Relaxed surfaces of Hf2Ta2C3 (R-3m)

Miller indices refer to the conventional cell with roughly a = 3.2 Å, c = 30.5 Å. A slab's termination, or an adsorbate's site, needn't be the most stable one. Unless it was free, the lattice is the bulk crystal's, which may come from another functional.

A (0001) slab (6 C, 4 Hf and 4 Ta atoms), relaxed in r2SCAN:
14
Lattice="3.2054 0 0 -1.6027 2.7759 0 0 0 33.1184" pbc="T T F"
Ta 0 0 7.583
C 0 1.851 8.642
Hf 1.603 0.925 10.121
C 0 0 11.437
Hf 0 1.851 12.745
C 1.603 0.925 14.191
Ta 0 0 15.346
Ta 0 1.851 17.773
C 1.603 0.925 18.927
Hf 0 0 20.373
C 0 1.851 21.681
Hf 1.603 0.925 22.997
C 0 0 24.476
Ta 0 1.851 25.536

A (10-14) slab (12 C, 8 Hf and 8 Ta atoms), relaxed in r2SCAN:
28
Lattice="3.2054 0 0 0 10.9113 0 0 0 25.3926" pbc="T T F"
Ta 0 3.557 7.866
C 1.603 4.856 7.927
Hf 0 6.508 8.44
C 1.603 8.061 8.701
Hf 0 9.572 9.217
C 1.603 0.349 9.558
Ta 0 1.697 10.058
Ta 1.603 4.399 10.202
C 0 5.838 10.599
Hf 1.603 7.436 10.992
C 0 9.024 11.364
Hf 1.603 10.567 11.83
C 0 1.309 12.184
Ta 1.603 2.753 12.647
Ta 0 5.333 12.745
C 1.603 6.777 13.209
Hf 0 8.431 13.562
C 1.603 9.974 14.029
Hf 0 0.65 14.4
C 1.603 2.249 14.794
Ta 0 3.688 15.191
Ta 1.603 6.389 15.335
C 0 7.738 15.834
Hf 1.603 9.426 16.176
C 0 0.025 16.691
Hf 1.603 1.579 16.953
C 0 3.23 17.466
Ta 1.603 4.529 17.527
